Relaxed crystal structures

CsLuTe2 (R-3m), relaxed in r2SCAN+rVV10:
{"group": "R-3m", "cell": {"a": 4.423, "c": 26.516}, "sites": [["Cs", "3a", 0, 0, 0], ["Lu", "3b", 0, 0, 0.5], ["Te", "6c", 0, 0, 0.2293]]}

LuAgZnTe3 (R3m), relaxed in r2SCAN+rVV10:
{"group": "R3m", "cell": {"a": 4.33, "c": 32.802}, "sites": [["Lu", "3a", 0, 0, 0], ["Te", "3a", 0, 0, 0.7202], ["Ag", "3a", 0, 0, 0.4282], ["Te", "3a", 0, 0, 0.5104], ["Zn", "3a", 0, 0, 0.2013], ["Te", "3a", 0, 0, 0.2833]]}

LuAgCdTe3 (R3m), relaxed in r2SCAN+rVV10:
{"group": "R3m", "cell": {"a": 4.46, "c": 33.207}, "sites": [["Lu", "3a", 0, 0, 0], ["Te", "3a", 0, 0, 0.718], ["Ag", "3a", 0, 0, 0.4211], ["Te", "3a", 0, 0, 0.5027], ["Cd", "3a", 0, 0, 0.1997], ["Te", "3a", 0, 0, 0.2859]]}

LiLuHgTe3 (R3m), relaxed in r2SCAN+rVV10:
{"group": "R3m", "cell": {"a": 4.43, "c": 33.603}, "sites": [["Lu", "3a", 0, 0, 0], ["Te", "3a", 0, 0, 0.7195], ["Li", "3a", 0, 0, 0.4236], ["Te", "3a", 0, 0, 0.5038], ["Hg", "3a", 0, 0, 0.2009], ["Te", "3a", 0, 0, 0.2869]]}

CsLuTe2 (I4/mcm), relaxed in r2SCAN+rVV10:
{"group": "I4/mcm", "cell": {"a": 9.21, "c": 7.72}, "sites": [["Cs", "4a", 0, 0, 0.25], ["Lu", "4b", 0, 0.5, 0.25], ["Te", "8h", 0.1669, 0.6669, 0]]}
